Relaxed surfaces of MnZn15 (P-6m2)

Miller indices refer to the conventional cell with roughly a = 5.5 Å, c = 9.1 Å. A slab's termination, or an adsorbate's site, needn't be the most stable one. Unless it was free, the lattice is the bulk crystal's, which may come from another functional.

A (0001) slab (MnZn15, net moment 3.4 μB), relaxed in RPBE with the first 8 atoms held:
16
Lattice="5.6654 0 0 -2.8327 4.9063 0 0 0 20.9268" pbc="T T F"
Zn 0 0 5.692
Zn 2.833 0.008 5.739
Zn 1.423 2.449 5.739
Zn 4.242 2.449 5.739
Zn 1.398 0.807 8.119
Zn 4.268 0.807 8.119
Zn 0 3.271 8.073
Zn 2.833 3.292 8.119
Mn 0 0 10.39
Zn -1.414 2.454 10.386
Zn 1.414 2.454 10.386
Zn 0 4.904 10.386
Zn 1.424 0.822 12.697
Zn 4.241 0.822 12.697
Zn 2.833 3.262 12.697
Zn 0 3.271 12.935

A (0001) slab with H added as an adsorbate (HMnZn15, net moment 3.3 μB), relaxed in RPBE with the first 8 atoms held:
17
Lattice="5.6654 0 0 -2.8327 4.9063 0 0 0 20.9268" pbc="T T F"
Zn 0 0 5.692
Zn 2.833 0.008 5.739
Zn 1.423 2.449 5.739
Zn 4.242 2.449 5.739
Zn 1.398 0.807 8.119
Zn 4.268 0.807 8.119
Zn 0 3.271 8.073
Zn 2.833 3.292 8.119
Mn 0 0 10.354
Zn -1.41 2.457 10.403
Zn 1.41 2.457 10.403
Zn 0 4.899 10.403
H 0 0 12.083
Zn 1.524 0.88 12.75
Zn 4.141 0.88 12.75
Zn 2.833 3.147 12.75
Zn 0 3.271 12.887

A (0001) slab with H added as an adsorbate (HMnZn15, net moment 3.6 μB), relaxed in RPBE with the first 8 atoms held:
17
Lattice="5.6654 0 0 -2.8327 4.9063 0 0 0 20.9268" pbc="T T F"
Zn 0 3.271 5.57
Zn 1.423 0.822 5.824
Zn 4.242 0.822 5.824
Zn 2.833 3.263 5.824
Mn 0 0 8.122
Zn 2.833 0.002 8.122
Zn 1.418 2.452 8.122
Zn 4.247 2.452 8.122
Zn 1.375 0.792 10.418
Zn 4.29 0.795 10.416
Zn 0 3.27 10.397
Zn 2.832 3.319 10.417
Zn 2.836 1.634 12.602
Zn 0.005 1.689 12.812
Zn -1.369 4.061 12.821
Zn 1.371 4.062 12.807
H 5.663 0.001 13.662
